Relaxed surfaces of Tl4SiCS6 (P-1)

Miller indices refer to the conventional cell with roughly a = 12.1 Å, b = 6.4 Å, c = 8.8 Å, alpha = 90.0°, beta = 118.2°, gamma = 90.0°. A slab's termination, or an adsorbate's site, needn't be the most stable one. Unless it was free, the lattice is the bulk crystal's, which may come from another functional.

A (-111) slab (6 C, 36 S, 6 Si and 24 Tl atoms), relaxed in r2SCAN+rVV10:
72
Lattice="11.5605 0 0 -2.2657 10.7431 0 0 0 27.7632" pbc="T T F"
Tl 3.777 2.317 7.137
S 3.743 5.46 7.25
S -0.38 10.538 7.447
S 10.678 0.855 7.697
Tl 8.923 8.497 7.658
S 7.084 4.347 7.838
C 0.772 0.895 8.114
Tl 3.155 8.241 8.157
S 0.036 7.133 8.312
S 6.303 0.924 8.442
Si 5.282 5.284 8.627
Tl 10.303 3.601 8.775
S 1.353 2.067 9.253
Si 6.714 2.775 9.309
S 5.652 7.09 9.622
Tl 1.8 5.103 9.697
C 0.018 7.954 9.807
Tl 6.324 10.504 9.962
S 4.878 3.667 10.085
Tl 3.673 0.294 10.282
S -1.357 8.815 10.351
Tl 8.267 6 10.67
S 8.23 2.687 10.761
S 1.442 7.969 10.793
S -0.449 4.774 12.143
S 4.254 9.67 12.144
Tl 4.206 6.399 12.207
Tl 0.069 1.595 12.263
S 2.305 3.742 12.512
S 7.61 8.641 12.758
C 1.025 4.74 13.04
Tl 6.041 1.815 13.052
S 2.525 0.124 13.318
S 6.853 5.217 13.263
Tl -0.782 7.706 13.269
Si 5.782 9.538 13.55
Si 7.237 7.034 14.213
S 1.199 5.705 14.445
S 8.432 0.613 14.501
Tl 2.24 8.866 14.495
C 2.699 1.089 14.723
Tl 9.244 4.014 14.711
S 5.409 7.931 15.005
S 1.419 2.087 15.251
Tl 3.655 4.234 15.5
S 4.174 1.055 15.62
S 8.765 6.903 15.619
Tl 8.813 10.173 15.556
S 7.054 3.143 17.002
S 0.016 8.604 16.97
Tl 4.752 10.573 17.093
S 2.816 7.758 17.412
Tl 0.052 5.536 17.481
S 10.407 2.162 17.678
Tl 6.695 6.069 17.801
C 1.44 8.619 17.957
Tl 1.924 0.727 18.066
S 7.367 9.483 18.141
Si 8.571 3.054 18.454
S 2.371 3.763 18.51
Tl 4.982 2.229 18.988
Si 10.003 0.545 19.136
S 8.982 4.905 19.321
S 1.423 9.44 19.451
C 2.953 4.935 19.649
Tl -1.696 8.331 19.606
S 8.201 1.483 19.925
S 4.607 4.975 20.066
Tl 4.097 8.075 20.106
S 1.839 6.035 20.316
S -0.019 0.37 20.514
Tl -0.053 3.513 20.626
